Relaxed structures: Fm-3m PbSe(100) on P42/mnm CoF2(100)

3 cells of PbSe(100) on 4 of CoF2(100), with [001] along [001]; the film is strained by +3.5% and +0.5% in the plane and −0.4% along its normal. The learned potential PET-MAD placed the film on the substrate, for up to three pairs of terminations. DFT then relaxed up to 6 Å on each side of the interface, with the rest of the substrate held and the rest of the film rigid, and the same atoms of each slab alone.

The interface (32 Co, 64 F, 24 Pb and 24 Se atoms), relaxed in r2SCAN+rVV10:
144
Lattice="-6.3578 0 0 -3.1789 -9.2633 0 0 0 56" pbc="T T F"
F -6.36 -7.568 6.851
F -3.182 -7.568 6.851
F -6.36 -2.936 6.851
F -3.182 -2.936 6.851
Co -7.949 -6.991 7.806
Co -4.77 -6.991 7.806
Co -4.77 -2.359 7.806
Co -1.591 -2.359 7.806
F -6.358 -5.931 8.683
F -3.179 -5.931 8.683
F -6.358 -1.3 8.683
F -3.179 -1.3 8.683
F -7.948 -8.301 9.303
F -4.769 -8.301 9.303
F -4.769 -3.67 9.303
F -1.59 -3.67 9.303
Co -6.358 -9.261 10.183
Co -3.18 -9.261 10.183
Co -6.358 -4.629 10.183
Co -3.179 -4.629 10.183
F -7.948 -5.559 11.082
F -4.77 -5.559 11.082
F -4.77 -0.928 11.082
F -1.591 -0.928 11.082
F -6.358 -7.87 11.618
F -3.179 -7.87 11.618
F -6.358 -3.239 11.618
F -3.179 -3.239 11.618
Co -7.947 -6.947 12.524
Co -4.768 -6.947 12.524
Co -4.768 -2.316 12.524
Co -1.589 -2.316 12.524
F -6.358 -6.037 13.434
F -3.179 -6.037 13.434
F -6.358 -1.405 13.434
F -3.179 -1.405 13.434
F -7.947 -8.353 13.929
F -4.768 -8.353 13.929
F -4.768 -3.721 13.929
F -1.589 -3.721 13.929
Co -6.358 -4.632 14.84
Co -3.179 -4.632 14.84
Co -3.179 0 14.84
Co 0 0 14.84
F -7.947 -5.542 15.75
F -4.768 -5.542 15.75
F -4.768 -0.91 15.75
F -1.589 -0.91 15.75
F -6.358 -7.858 16.245
F -3.179 -7.858 16.245
F -6.358 -3.226 16.245
F -3.179 -3.226 16.245
Co -7.947 -6.947 17.155
Co -4.768 -6.947 17.155
Co -4.768 -2.316 17.155
Co -1.589 -2.316 17.155
F -6.358 -6.037 18.066
F -3.179 -6.037 18.066
F -6.358 -1.405 18.066
F -3.179 -1.405 18.066
F -7.947 -8.353 18.561
F -4.768 -8.353 18.561
F -4.768 -3.721 18.561
F -1.589 -3.721 18.561
Co -6.358 -4.632 19.471
Co -3.179 -4.632 19.471
Co -3.179 0 19.471
Co 0 0 19.471
F -7.951 -5.55 20.371
F -4.766 -5.548 20.375
F -4.771 -0.915 20.392
F -1.586 -0.924 20.379
F -6.362 -7.872 20.91
F -3.179 -7.872 20.911
F -6.355 -3.248 20.939
F -3.18 -3.224 20.915
Co -7.955 -6.945 21.804
Co -4.765 -6.938 21.806
Co -4.757 -2.299 21.836
Co -1.6 -2.302 21.828
F -6.369 -5.979 22.648
F -3.175 -5.986 22.701
F -6.364 -1.375 22.724
F -3.171 -1.323 22.728
F -4.747 -8.262 23.287
F -4.738 -3.614 23.35
F -1.637 -3.626 23.333
F -7.962 -8.234 23.35
Co -6.376 -4.634 24.117
Co -6.355 -9.211 24.237
Co -6.342 -0.044 24.21
Co -3.209 -4.727 24.268
F -4.865 -5.438 25.035
F -7.909 -5.346 25.117
F -4.75 -0.735 25.121
F -1.586 -0.547 25.19
Se -6.654 -8.072 27.655
Pb -3.773 -8.095 27.737
Pb -3.771 -1.873 27.736
Pb -6.926 -5.021 27.788
Se -3.453 -4.966 27.765
Se -6.645 -1.933 27.752
Se -3.559 -8.081 30.62
Pb -6.79 -1.93 30.641
Pb -6.808 -8.09 30.654
Se -6.724 -5.014 30.712
Pb -3.619 -4.974 30.669
Se -3.542 -1.889 30.666
Se -6.755 -8.083 33.803
Pb -3.576 -8.083 33.803
Pb -6.755 -4.995 33.803
Se -3.576 -4.995 33.803
Se -6.755 -1.907 33.803
Pb -3.576 -1.907 33.803
Pb -6.755 -8.083 36.865
Se -3.576 -8.083 36.865
Se -6.755 -4.995 36.865
Pb -3.576 -4.995 36.865
Pb -6.755 -1.907 36.865
Se -3.576 -1.907 36.865
Se -6.755 -8.083 39.926
Pb -3.576 -8.083 39.926
Pb -6.755 -4.995 39.926
Se -3.576 -4.995 39.926
Se -6.755 -1.907 39.926
Pb -3.576 -1.907 39.926
Pb -6.755 -8.083 42.988
Se -3.576 -8.083 42.988
Se -6.755 -4.995 42.988
Pb -3.576 -4.995 42.988
Pb -6.755 -1.907 42.988
Se -3.576 -1.907 42.988
Se -6.756 -8.093 46.192
Pb -3.568 -8.087 46.203
Pb -6.747 -4.999 46.203
Se -3.578 -5.005 46.192
Se -6.756 -1.918 46.192
Pb -3.568 -1.912 46.203
Pb -6.763 -8.083 49.05
Se -3.563 -8.102 49.083
Se -6.742 -5.015 49.083
Pb -3.584 -4.996 49.05
Pb -6.763 -1.908 49.05
Se -3.563 -1.927 49.083

The strained slab of Fm-3m PbSe(100) alone (24 Pb and 24 Se atoms), relaxed in r2SCAN+rVV10:
48
Lattice="-6.3578 0 0 -3.1789 -9.2633 0 0 0 34.56" pbc="T T F"
Se -6.658 -8.07 6.591
Se -3.479 -4.982 6.591
Se -6.658 -1.894 6.591
Pb -3.734 -8.082 6.651
Pb -6.913 -4.994 6.651
Pb -3.734 -1.906 6.651
Pb -6.796 -8.076 9.501
Se -3.541 -8.075 9.525
Se -6.72 -4.988 9.525
Pb -3.617 -4.989 9.501
Pb -6.796 -1.901 9.501
Se -3.541 -1.9 9.525
Se -6.781 -8.071 12.683
Pb -3.603 -8.071 12.683
Pb -6.781 -4.983 12.683
Se -3.602 -4.983 12.683
Se -6.781 -1.895 12.683
Pb -3.602 -1.895 12.683
Pb -6.781 -8.071 15.744
Se -3.603 -8.071 15.744
Se -6.781 -4.983 15.744
Pb -3.602 -4.983 15.744
Pb -6.781 -1.895 15.744
Se -3.602 -1.895 15.744
Se -6.781 -8.071 18.806
Pb -3.603 -8.071 18.806
Pb -6.781 -4.983 18.806
Se -3.602 -4.983 18.806
Se -6.781 -1.895 18.806
Pb -3.602 -1.895 18.806
Pb -6.781 -8.071 21.867
Se -3.603 -8.071 21.867
Se -6.781 -4.983 21.867
Pb -3.602 -4.983 21.867
Pb -6.781 -1.895 21.867
Se -3.602 -1.895 21.867
Se -6.783 -8.081 25.071
Pb -3.595 -8.075 25.083
Pb -6.774 -4.987 25.083
Se -3.604 -4.994 25.071
Se -6.783 -1.906 25.071
Pb -3.595 -1.9 25.083
Pb -6.789 -8.071 27.93
Pb -3.61 -4.984 27.93
Pb -6.789 -1.896 27.93
Se -3.59 -8.09 27.962
Se -6.768 -5.003 27.962
Se -3.589 -1.915 27.962
